Relaxed structures: amorphous Zn67Ge25Ga8 oxide

A learned potential made each cell by melting and quenching, and DFT then relaxed it at 0 K.

A cell of the glass, with its volume free (Ga4Ge11O58Zn30), relaxed in r2SCAN+rVV10:
103
Lattice="10.9682 0 0 0 10.9682 0 0 0 10.9682" pbc="T T T"
Zn 7.477 3.193 0.033
Zn 0.687 6.534 0.325
O 3.119 8.742 0.264
Zn 8.199 0.518 0.375
O 0.244 8.37 0.396
O 7.041 4.986 0.549
Ge 1.571 9.519 0.511
O 0.368 2.209 0.746
O 1.491 4.837 0.804
Zn 9.275 8.731 0.787
O 6.255 9.351 1.101
Zn 4.762 10.49 1.216
O 8.59 2.252 1.3
Zn 8.8 5.53 1.391
Zn 5.257 4.757 1.536
O 9.121 10.438 1.64
Ge 0.639 3.622 1.794
O 8.588 7.36 2.131
Zn 6.591 7.796 2.224
O 1.465 10.129 2.164
O 10.176 4.453 2.406
O 5.273 6.445 2.442
O 5.232 3.24 2.706
O 4.081 0.356 2.785
O 1.845 3.082 2.944
Zn 10.73 10.932 2.862
Ge 8.664 2.126 3.01
Zn 3.614 2.225 3.004
Zn 8.033 10.058 3.315
O 0.79 6.91 3.383
O 10.322 1.804 3.508
Zn 9.998 7.711 3.501
Ga 2.754 10.329 3.501
O 7.974 3.642 3.688
O 7.657 0.936 3.84
O 6.477 9.004 3.848
O 9.86 9.602 3.967
Zn 4.831 6.377 4.239
Ga 6.218 3.306 4.255
O 1.635 0.41 4.49
Zn 9.519 4.524 4.48
O 2.985 5.377 4.531
Zn 0.878 2.569 4.563
Ge 1.283 5.967 4.733
O 3.487 9.063 4.662
O 3.59 2.515 5.05
O 0.358 4.513 5.13
Ge 5.282 9.112 5.101
O 5.392 4.733 5.25
O 9.704 7.439 5.475
Ge 3.74 4.161 5.609
O 6.364 2.33 5.82
O 5.215 7.487 5.833
Zn 7.713 0.833 5.877
Zn 9.986 9.427 5.885
O 8.38 5.008 6.023
O 5.493 10.469 6.163
Ge 1.587 0.375 6.269
O 1.544 6.827 6.258
Zn 2.34 8.548 6.343
Zn 4.7 1.405 6.368
O 0.842 1.96 6.395
O 0.814 9.806 6.613
O 8.453 10.229 6.638
Ge 8.944 6.509 6.706
O 8.72 2.192 7.038
O 3.099 0.472 7.144
Zn 7.332 3.656 7.085
O 3.254 4.169 7.295
Zn 5.908 6.699 7.45
O 7.743 7.325 7.715
Zn 1.621 2.975 7.794
Zn 4.395 10.057 7.821
Zn 1.182 6.169 7.982
O 10.121 6.25 8.037
O 3.275 8.569 8.029
O 6.182 4.865 8.168
O 5.25 1.916 8.324
Zn 8.015 9.898 8.416
Ge 9.294 1.849 8.641
Zn 4.654 3.693 8.663
O 0.087 1.821 8.888
O 0.988 4.45 8.864
O 5.983 10.284 8.984
Zn 10.13 4.599 9.384
Zn 8.982 7.124 9.418
O 8.726 0.442 9.467
O 8.722 3.339 9.453
O 5.287 7.316 9.473
Ge 5.384 0.874 9.734
O 2.171 6.469 9.73
Ga 3.466 7.778 9.666
O 2.498 2.579 9.76
Zn 6.016 5.599 10.018
O 8.284 8.733 10.045
Ga 2.443 4.527 10.187
Ge 1.162 1.562 10.291
Zn 6.32 8.763 10.287
O 1.167 10.794 10.351
O 4.309 4.54 10.491
O 4.005 0.359 10.629
O 9.826 5.957 10.741
O 6.526 1.515 10.881

A cell of the glass, with its volume free (Ga4Ge11O58Zn30), relaxed in r2SCAN+rVV10:
103
Lattice="10.7723 0 0 0 10.7723 0 0 0 10.7723" pbc="T T T"
O 7.353 3.186 0.029
O 1.053 7.121 0.05
O 6.819 0.292 0.064
O 0.903 1.316 0.332
O 7.064 7.756 0.657
O 1.713 9.772 0.763
O 9.626 10.366 0.816
O 4.123 8.367 1.117
O 2.29 3.681 1.178
O 4.703 5.418 1.188
Zn 5.963 3.999 1.296
Zn 8.386 8.961 1.303
O 9.85 3.282 1.402
Zn 2.131 7.981 1.435
O 5.3 2.139 1.595
Ge 0.431 10.763 1.57
Ge 6.413 0.789 1.735
Zn 5.528 7.14 1.702
Zn 3.432 2.34 2.038
Zn 3.05 5.193 2.287
O 7.85 1.459 2.447
Zn 0.775 3.308 2.373
Zn 4.104 9.781 2.433
O 6.139 9.966 2.364
O 3.004 0.574 2.479
Ge 8.503 3.09 2.503
O 7.45 4.497 2.528
O 2.27 6.785 2.887
O 0.479 9.442 2.927
O 0.472 1.278 2.979
O 8.689 8.084 3.084
O 3.614 3.645 3.604
Zn 7.754 6.222 3.575
O 6.011 7.143 3.609
Ga 2.065 0.256 4.043
O 0.657 4.293 4.015
Ge 9.948 8.921 3.978
Zn 6.477 9.038 4.137
O 9.106 2.819 4.174
O 3.099 9.398 4.271
Zn 1.951 7.786 4.497
O 9.134 10.471 4.589
Ga 10.258 1.338 4.664
O 5.425 10.576 4.805
Zn 4.814 6.56 4.998
Ge 3.709 2.857 5.156
Ga 9.949 4.255 5.151
O 8.565 5.538 5.162
O 0.015 8.04 5.244
O 3.153 1.205 5.288
O 0.769 0.162 5.367
Zn 1.724 5.116 5.4
O 2.955 6.517 5.657
O 7.621 8.711 5.75
Ge 4.072 9.893 5.838
Zn 6.009 1.261 5.927
O 5.267 3.009 5.975
O 4.911 8.304 6.095
O 10.49 2.465 6.249
Ge 8.453 10.135 6.275
O 2.71 3.686 6.39
O 0.05 5.26 6.504
O 7.755 0.925 6.589
O 5.619 5.784 6.641
Zn 7.447 5.245 6.748
Zn 9.839 7.05 6.727
O 2.682 9.324 6.896
Zn 0.848 9.9 6.989
Zn 6.453 7.835 7.139
O 4.862 0.121 7.229
Zn 1.428 2.501 7.331
Zn 3.454 7.471 7.264
Zn 8.969 2.172 7.44
Zn 4.538 4.364 7.41
O 9.651 9.862 7.49
O 8.376 3.946 7.853
O 8.133 6.93 7.883
Zn 10.315 4.63 8.215
O 0.351 7.272 8.276
Ge 4.378 0.959 8.66
O 2.734 1.657 8.706
O 5.807 2.006 8.828
O 6.365 8.72 8.935
O 0.61 3.245 9.023
O 0.97 10.017 8.995
O 3.762 4.395 9.113
O 3.636 7.512 9.164
O 8.88 1.394 9.301
Zn 1.85 8.24 9.281
Zn 9.788 10.147 9.53
Zn 7.836 4.633 9.616
Ge 7.406 7.468 9.642
O 6.45 5.933 9.663
Ge 7.205 1.699 9.878
Ge 10.4 6.944 9.859
Zn 2.3 3.593 9.985
O 9.64 5.382 9.951
Zn 4.473 5.896 10.024
O 3.979 10.683 10.032
Ga 2.08 0.248 10.101
O 9.121 8.196 10.054
Zn 4.821 8.888 10.128
Zn 10.243 2.488 10.444

A cell of the glass, with its volume free (Ga2Ge12O57Zn30), relaxed in r2SCAN+rVV10:
101
Lattice="11.0049 0 0 0 11.0049 0 0 0 11.0049" pbc="T T T"
O 3.309 7.854 0.184
Ge 1.906 3.283 0.389
O 10.056 5.84 0.397
O 8.108 0.865 0.656
Zn 6.033 0.789 0.799
O 6.349 4.626 0.916
Zn 9.757 2.042 0.953
Zn 2.137 6.178 0.975
Zn 7.653 7.841 1.109
Zn 4.974 7.177 1.219
O 9.336 8.611 1.283
Ga 2.595 8.755 1.642
O 2.16 10.575 1.621
O 3.072 2.937 1.723
Zn 4.653 4.203 1.75
O 1.176 7.621 1.848
Zn 8.791 10.462 1.825
O 10.48 0.51 1.859
O 9.253 3.617 2.016
O 0.995 4.402 1.962
Ge 10.339 5.017 1.952
O 3.763 5.839 2.009
Zn 7.36 3.847 2.369
O 5.382 0.274 2.498
O 6.569 7.167 2.51
Ge 0.854 0.017 2.765
Zn 10.561 8.056 2.769
O 3.947 8.429 2.831
Zn 4.707 1.76 3.312
O 5.657 3.397 3.27
O 10.238 6.119 3.345
Zn 2.343 3.854 3.379
Zn 4.768 9.895 3.735
O 8.33 10.135 3.695
O 1.375 1.356 3.781
O 0.266 9.673 3.765
Zn 3.593 6.773 3.883
O 7.738 4.892 3.964
Ge 6.904 6.431 4.038
O 2.438 5.363 4.512
O 3.524 2.676 4.639
Zn 0.658 5.858 4.703
O 5.355 6.143 4.845
O 8.082 7.478 4.815
Zn 9.937 10.55 4.934
Zn 5.133 4.082 5.048
Ge 7.606 9.171 4.982
O 3.595 10.872 4.984
Ge 2.547 1.274 5.124
Zn 9.153 4.59 5.127
O 5.881 9.171 5.228
O 10.934 4.126 5.571
O 10.05 1.208 5.749
O 3.229 7.874 5.683
O 0.33 7.048 6.246
O 8.659 9.667 6.292
Zn 5.058 7.702 6.387
O 1.994 0.993 6.728
O 5.971 3.831 6.721
O 8.474 5.423 6.702
Ge 1.906 7.61 6.787
Zn 3.354 10.426 6.931
Ge 0.471 3.935 7.232
O 1.597 9.307 7.307
Ge 9.785 1.239 7.437
Ge 6.893 5.103 7.423
Zn 9.771 6.639 7.54
O 2.174 3.73 7.561
O 6.156 6.732 7.623
O 4.607 0.72 8.034
O 8.288 1.741 8.086
O 10.963 2.429 8.08
O 2.607 6.788 8.184
O 4.446 9.118 8.169
Zn 8.485 9.449 8.183
O 10.828 5.169 8.308
O 10.177 10.666 8.371
Zn 1.87 1.824 8.498
Zn 2.998 5 8.789
Ge 0.713 9.839 8.786
Zn 4.624 2.4 8.88
O 8.932 7.713 8.958
Ge 5.294 10.433 9.046
O 7.426 4.95 9.142
O 7.032 10.298 9.136
O 4.661 4.253 9.295
Zn 7.082 7.038 9.347
O 1.812 0.009 9.402
Zn 3.37 8.072 9.386
Zn 7.754 1.114 9.742
O 0.619 8.457 9.793
Zn 10.832 4.61 10.089
O 2.813 2.221 10.219
Ga 6.248 4.042 10.229
O 6.13 2.157 10.293
O 1.944 4.875 10.533
Zn 10.111 7.729 10.656
O 4.725 10.669 10.703
O 0.21 2.841 10.924
O 6.273 7.72 10.871
Zn 2.931 0.385 10.959

A cell of the glass, with its volume free (Ga4Ge11O58Zn30), relaxed in r2SCAN+rVV10:
103
Lattice="10.9214 0 0 0 10.9214 0 0 0 10.9214" pbc="T T T"
O 8.02 9.394 0.009
Zn 0.548 10.169 0.085
O 7.198 1.513 0.191
Zn 7.61 5.854 0.306
O 10.173 0.701 0.747
Ge 5.506 1.675 0.652
O 5.206 3.432 0.707
Zn 0.416 3.975 0.708
Zn 8.276 0.134 0.979
O 3.75 6.011 1.071
O 6.566 7.225 1.068
O 2.041 0.148 1.159
O 8.164 4.197 1.227
Zn 10.319 7.139 1.189
O 2.482 8.343 1.181
Zn 3.46 4.041 1.281
O 4.852 9.62 1.353
O 0.461 5.617 1.764
O 10.572 9.034 1.794
Ge 3.128 9.873 1.813
Zn 7.877 8.43 1.881
Zn 2.073 6.644 1.99
Zn 5.078 6.921 2.15
O 5.359 1.111 2.349
Ge 10.527 1.459 2.283
O 0.567 2.895 2.329
O 8.933 7.043 2.647
O 7.513 10.152 2.64
O 8.849 1.895 2.81
Ge 8.098 3.494 2.792
Ga 5.6 10.191 3.057
O 3.611 3.556 3.186
Ge 10.752 9.487 3.48
O 0.033 0.358 3.614
Zn 0.355 4.497 3.56
O 5.452 8.214 3.58
O 3.5 10.22 3.557
O 6.602 3.56 3.679
Zn 5.07 2.319 3.786
O 9.141 4.498 3.825
O 2.089 5.818 3.839
O 1.287 8.755 4.136
Ge 9.046 6.268 4.163
Ge 3.427 4.823 4.358
O 4.938 5.817 4.407
Zn 8.098 10.643 4.466
O 9.526 9.167 4.726
O 6.117 10.57 4.837
O 10.596 6.236 4.963
Zn 6.6 4.792 5.146
Ge 4.938 7.52 5.102
O 7.668 6.454 5.213
Ga 2.656 9.638 5.206
O 0.264 3.476 5.277
Zn 1.417 7.091 5.287
Zn 10.15 1.913 5.513
O 3.256 7.819 5.525
O 8.497 1.14 5.622
O 4.842 1.968 5.673
O 3.167 4.357 5.989
Ge 5.267 0.345 6.232
Zn 1.772 3.04 6.365
O 1.251 10.027 6.543
O 3.94 10.133 6.533
Zn 10.66 5.079 6.597
O 5.75 7.756 6.615
Zn 10.396 9.011 6.569
Zn 7.668 7.627 6.789
O 6.299 4.18 6.887
Zn 4.523 3.36 7.078
O 0.585 7.301 7.148
O 10.755 1.245 7.345
O 2.65 1.633 7.257
Zn 7.832 1.13 7.389
O 6.2 0.273 7.68
Ge 1.411 0.484 7.695
O 9.112 5.443 7.701
O 8.836 8.756 7.653
O 0.86 4.004 7.915
Zn 4.464 8.721 7.91
Ga 7.709 4.294 8.006
O 8.43 2.612 8.421
Zn 10.436 2.609 8.637
O 3.873 4.347 8.672
Ge 1.171 7.651 8.789
O 2.795 8.192 8.889
Ga 2.126 4.466 9.189
O 1.382 0.357 9.442
Zn 10.09 5.471 9.436
O 5.228 8.026 9.516
Zn 9.035 8.499 9.549
O 7.071 4.677 9.714
O 1.167 6.059 9.666
O 0.111 8.724 9.709
Zn 5.231 4.348 9.93
O 10.116 3.65 10.22
O 4.43 1.003 10.419
Zn 2.594 1.41 10.544
Zn 8.219 3.037 10.506
O 9.223 6.76 10.559
Zn 3.677 7.561 10.568
O 2.171 3.432 10.791
Zn 6.17 8.961 10.778

A cell of the glass, with its volume free (Ga4Ge11O58Zn30), relaxed in r2SCAN+rVV10:
103
Lattice="10.9273 0 0 0 10.9273 0 0 0 10.9273" pbc="T T T"
O 7.712 1.985 0
O 7.007 5.034 0.045
Ge 7.715 6.633 0.062
O 8.357 9.646 0.103
Ge 2.019 5.571 0.415
O 6.269 7.428 0.632
Ga 9.92 4.807 0.732
Zn 9.299 1.639 1.041
O 4.352 2.349 1.021
Zn 5.33 5.573 1.006
O 5.367 10.586 0.953
Zn 6.209 1.48 1.147
Zn 6.696 9.246 1.128
O 3.44 6.1 1.239
O 9.085 6.438 1.151
O 0.584 5.522 1.453
Zn 9.654 9.356 1.541
O 0.475 8.481 1.642
Zn 3.501 10.431 1.556
O 10.382 0.237 1.842
O 9.946 3.374 1.877
O 2.277 0.847 2.339
O 7.609 1.325 2.614
O 7.996 9.003 2.645
O 5.258 4.702 2.729
Zn 3.451 2.396 2.762
Zn 0.062 6.872 2.812
O 3.656 9.025 2.805
O 2.203 3.817 2.864
Ge 0.711 0.51 3.042
Ga 0.441 3.554 3.092
Zn 3.126 5.516 3.1
Zn 1.859 8.71 3.142
Zn 7.336 10.581 3.501
Zn 8.005 7.345 3.596
O 7.88 5.329 3.839
O 1.804 6.89 3.826
O 0.055 1.897 3.931
Zn 8.93 1.747 3.981
O 6.117 7.115 4.112
Zn 4.866 8.549 4.132
Ge 5.953 5.343 4.199
O 0.834 10.079 4.156
O 9.863 7.554 4.258
O 4.549 2.175 4.389
O 10.729 4.724 4.443
O 5.695 10.326 4.552
Zn 10.018 9.455 4.791
O 3.974 5.417 4.907
O 8.743 10.872 4.933
Ge 9.032 4.688 4.996
Ge 5.109 0.818 5.352
O 8.702 3.034 5.399
Zn 2.721 6.821 5.517
Ga 4.048 3.663 5.553
O 6.042 4.219 5.57
O 2.274 3.077 5.737
Zn 10.622 6.988 6.005
O 4.077 8.199 6.008
Zn 0.871 4.294 6.209
O 3.755 0.563 6.52
O 6.402 1.3 6.474
O 9.229 5.627 6.488
Zn 7.93 10.908 6.604
Zn 7.276 3.081 6.74
O 1.315 6.11 6.7
O 10.278 8.831 6.695
Zn 1.7 1.753 6.945
O 6.78 7.537 6.961
Zn 3.324 9.767 7.157
O 4.33 3.429 7.435
Ge 5.168 7.794 7.398
O 0.35 3.093 7.681
Zn 7.904 6.218 7.74
O 1.973 8.573 7.735
Ge 0.483 9.48 7.848
O 1.096 0.194 7.853
Zn 4.564 1.569 8.079
O 4.295 6.291 8.058
O 6.802 4.587 8.214
O 8.496 2.394 8.313
Zn 2.15 6.704 8.314
O 8.205 10.293 8.308
Ge 5.056 4.706 8.374
O 4.726 9.111 8.463
Ge 10.138 2.782 8.956
O 2.947 1.814 9.346
Zn 7.538 0.774 9.42
O 5.622 0.911 9.425
O 8.344 7.206 9.406
Ga 8.876 9.023 9.415
O 10.761 9.127 9.457
Zn 1.409 0.652 9.928
Zn 7.618 3.603 9.871
O 9.662 4.268 9.904
O 4.613 4.275 10.021
Zn 4.588 10.321 10.024
O 10.655 1.592 10.148
O 1.669 6.781 10.116
Ge 3.499 2.961 10.546
O 2.583 10.145 10.649
O 2.019 3.917 10.743
Zn 1.331 8.631 10.838

A cell of the glass, with its volume free (Ga4Ge11O58Zn30), relaxed in r2SCAN+rVV10:
103
Lattice="10.7957 0 0 0 10.7957 0 0 0 10.7957" pbc="T T T"
O 0.525 6.237 0.04
Ge 2.71 3.314 0.4
O 1.577 9.09 0.399
Zn 1.873 0.221 0.515
O 4.23 4.259 0.492
Zn 5.358 8.505 0.465
O 6.923 9.784 0.458
O 9.547 9.123 0.672
Zn 4.829 0.781 0.781
O 4.394 6.877 0.751
O 0.165 1.194 0.886
O 3.132 1.67 0.882
O 9.47 4.285 1.136
O 7.803 7.126 1.082
Ge 7.89 3.36 1.251
Zn 0.169 7.759 1.29
Zn 2.965 8.134 1.328
O 1.456 3.898 1.502
O 4.182 9.817 1.492
Zn 9.5 0.216 1.592
Ge 7.892 8.822 1.61
O 8.458 1.91 1.984
Zn 10.743 2.735 2.058
O 6.927 4.555 2.072
Zn 5.081 5.258 2.135
Zn 8.303 5.911 2.567
O 1.821 7.264 2.558
O 6.204 8.575 2.596
O 5.371 0.954 2.744
Zn 1.206 5.438 2.702
O 10.144 6.47 2.872
O 8.692 9.792 2.904
Ge 5.091 9.929 3.138
O 4.498 3.81 3.5
O 4.488 6.392 3.702
Ge 4.612 2.116 3.903
O 0.044 2.56 3.996
O 3.689 9.357 4.103
O 3.032 1.461 4.238
O 7.371 6.589 4.285
Zn 2.504 7.795 4.283
O 2.083 4.643 4.36
O 8.622 4.198 4.453
Zn 10.449 7.422 4.456
Zn 5.787 7.694 4.543
Zn 8.05 10.497 4.539
Ge 3.741 5.149 4.748
O 6.153 9.96 4.7
Zn 1.755 2.752 4.966
Ge 9.556 2.843 5.144
O 0.925 8.569 5.139
Zn 2.454 10.506 5.1
O 5.653 1.968 5.318
Ge 8.215 5.613 5.448
O 8.564 1.422 5.469
O 3.058 6.64 5.834
O 0.997 0.406 6.117
O 9.431 6.715 6.064
Zn 5.428 0.269 6.169
O 4.686 4.651 6.157
O 8.831 9.769 6.239
Zn 6.19 3.359 6.472
Zn 0.007 9.612 6.505
O 10.053 3.474 6.7
O 5.636 7.877 6.67
O 7.344 4.979 6.844
O 2.231 2.793 6.876
O 3.746 10.499 6.893
Zn 7.429 8.684 6.991
Ga 8.45 0.667 7.251
Zn 5.595 5.993 7.399
Ge 2.431 6.54 7.471
Zn 2.175 0.924 7.574
O 6.729 10.667 7.59
O 0.938 5.712 7.697
Ga 4.34 8.93 7.681
O 7.66 2.386 7.865
Zn 0.851 3.726 7.892
Zn 10.145 6.833 7.891
Zn 3.513 3.64 7.999
Zn 8.748 4.029 8.123
O 2.68 8.165 8.081
O 5.293 3.216 8.329
O 10.702 8.62 8.251
O 3.607 5.638 8.465
O 9.26 0.451 8.911
O 7.79 8.53 8.928
Ge 6.51 2.414 9.231
O 9.104 5.711 9.222
O 1.518 0.371 9.279
O 6.076 5.983 9.279
Zn 1.471 9.168 9.269
O 10.357 3.468 9.442
O 4.992 9.145 9.38
Ga 6.623 10.046 9.385
O 2.249 3.36 9.525
Zn 9.474 9.396 9.536
Zn 10.706 1.491 9.707
Zn 7.612 6.842 9.949
O 5.957 0.983 10.035
Ga 4.505 5.707 10.126
O 7.392 3.414 10.356
Ge 10.252 4.962 10.447
